Relaxed structures: P63/mmc MoSe2(0001) on C2/m AlNbO4(001)

10 cells of MoSe2(0001) on 4 of AlNbO4(001), with [1-210] along [1-10]; the film is strained by +0.3% and −4.5% in the plane and +1.4% along its normal. The learned potential PET-MAD placed the film on the substrate, for up to three pairs of terminations. DFT then relaxed up to 6 Å on each side of the interface, with the rest of the substrate held and the rest of the film rigid, and the same atoms of each slab alone.

The strained slab of P63/mmc MoSe2(0001) alone (40 Mo and 80 Se atoms), relaxed in r2SCAN+rVV10:
120
Lattice="1.8774 6.0536 0 -13.142 6.0536 0 0 0 38.4" pbc="T T F"
Se -4.338 2.886 7.527
Se -1.147 3.492 7.527
Se -9.783 4.702 7.527
Se -6.591 5.308 7.527
Se -3.399 5.913 7.527
Se -0.208 6.518 7.527
Se -12.036 7.124 7.527
Se -8.844 7.729 7.527
Se -5.652 8.335 7.527
Se -11.097 10.151 7.527
Mo -2.541 2.278 9.205
Mo 0.651 2.883 9.205
Mo -7.985 4.093 9.205
Mo -4.794 4.699 9.205
Mo -1.602 5.304 9.205
Mo 1.59 5.909 9.205
Mo -10.238 6.515 9.205
Mo -7.047 7.12 9.205
Mo -3.855 7.726 9.205
Mo -9.299 9.542 9.205
Se -4.338 2.886 10.883
Se -1.146 3.491 10.883
Se -9.782 4.702 10.883
Se -6.591 5.307 10.883
Se -3.399 5.913 10.882
Se -0.208 6.518 10.883
Se -12.035 7.124 10.883
Se -8.844 7.729 10.883
Se -5.652 8.334 10.883
Se -11.097 10.15 10.883
Se -0.628 1.675 14.154
Se -6.073 3.491 14.154
Se -2.881 4.096 14.154
Se 0.311 4.702 14.154
Se -11.517 5.307 14.154
Se -8.326 5.912 14.154
Se -5.134 6.518 14.154
Se -1.942 7.123 14.154
Se -10.579 8.334 14.154
Se -7.387 8.939 14.154
Mo -2.425 2.283 15.835
Mo 0.767 2.889 15.835
Mo -7.87 4.099 15.835
Mo -4.678 4.705 15.835
Mo -1.486 5.31 15.835
Mo 1.705 5.915 15.835
Mo -10.123 6.521 15.835
Mo -6.931 7.126 15.835
Mo -3.739 7.731 15.835
Mo -9.184 9.548 15.835
Se -0.628 1.675 17.516
Se -6.072 3.491 17.516
Se -2.88 4.097 17.516
Se 0.311 4.702 17.516
Se -11.517 5.307 17.516
Se -8.325 5.913 17.516
Se -5.133 6.518 17.516
Se -1.942 7.123 17.516
Se -10.578 8.334 17.516
Se -7.386 8.939 17.516
Se -2.44 2.276 20.812
Se 0.752 2.881 20.812
Se -7.884 4.092 20.812
Se -4.693 4.697 20.812
Se -1.501 5.303 20.812
Se 1.691 5.908 20.812
Se -10.137 6.513 20.812
Se -6.946 7.119 20.812
Se -3.754 7.724 20.812
Se -9.199 9.54 20.812
Mo -0.642 1.668 22.492
Mo -6.087 3.484 22.492
Mo -2.895 4.089 22.492
Mo 0.296 4.695 22.492
Mo -8.34 5.905 22.492
Mo -5.148 6.511 22.492
Mo -1.957 7.116 22.492
Mo -10.593 8.327 22.492
Mo -7.401 8.932 22.492
Mo -9.654 11.354 22.492
Se -2.439 2.276 24.173
Se 0.752 2.881 24.173
Se -7.884 4.092 24.173
Se -4.692 4.697 24.173
Se -1.501 5.303 24.173
Se 1.691 5.908 24.173
Se -10.137 6.513 24.173
Se -6.945 7.119 24.173
Se -3.753 7.724 24.173
Se -9.198 9.54 24.173
Se -0.618 1.691 27.478
Se -6.063 3.507 27.478
Se -2.871 4.113 27.478
Se 0.32 4.718 27.478
Se -11.508 5.323 27.478
Se -8.316 5.929 27.478
Se -5.124 6.534 27.478
Se -1.933 7.139 27.478
Se -10.569 8.35 27.478
Se -7.377 8.956 27.478
Mo -2.414 2.3 29.15
Mo 0.778 2.905 29.15
Mo -7.859 4.116 29.15
Mo -4.667 4.721 29.15
Mo -1.475 5.327 29.15
Mo 1.716 5.932 29.15
Mo -10.111 6.537 29.15
Mo -6.92 7.143 29.15
Mo -3.728 7.748 29.15
Mo -9.173 9.564 29.15
Se -0.615 1.692 30.828
Se -6.059 3.509 30.828
Se -2.868 4.114 30.828
Se 0.324 4.719 30.828
Se -11.504 5.325 30.828
Se -8.312 5.93 30.828
Se -5.12 6.535 30.828
Se -1.929 7.141 30.828
Se -10.565 8.351 30.828
Se -7.373 8.957 30.828
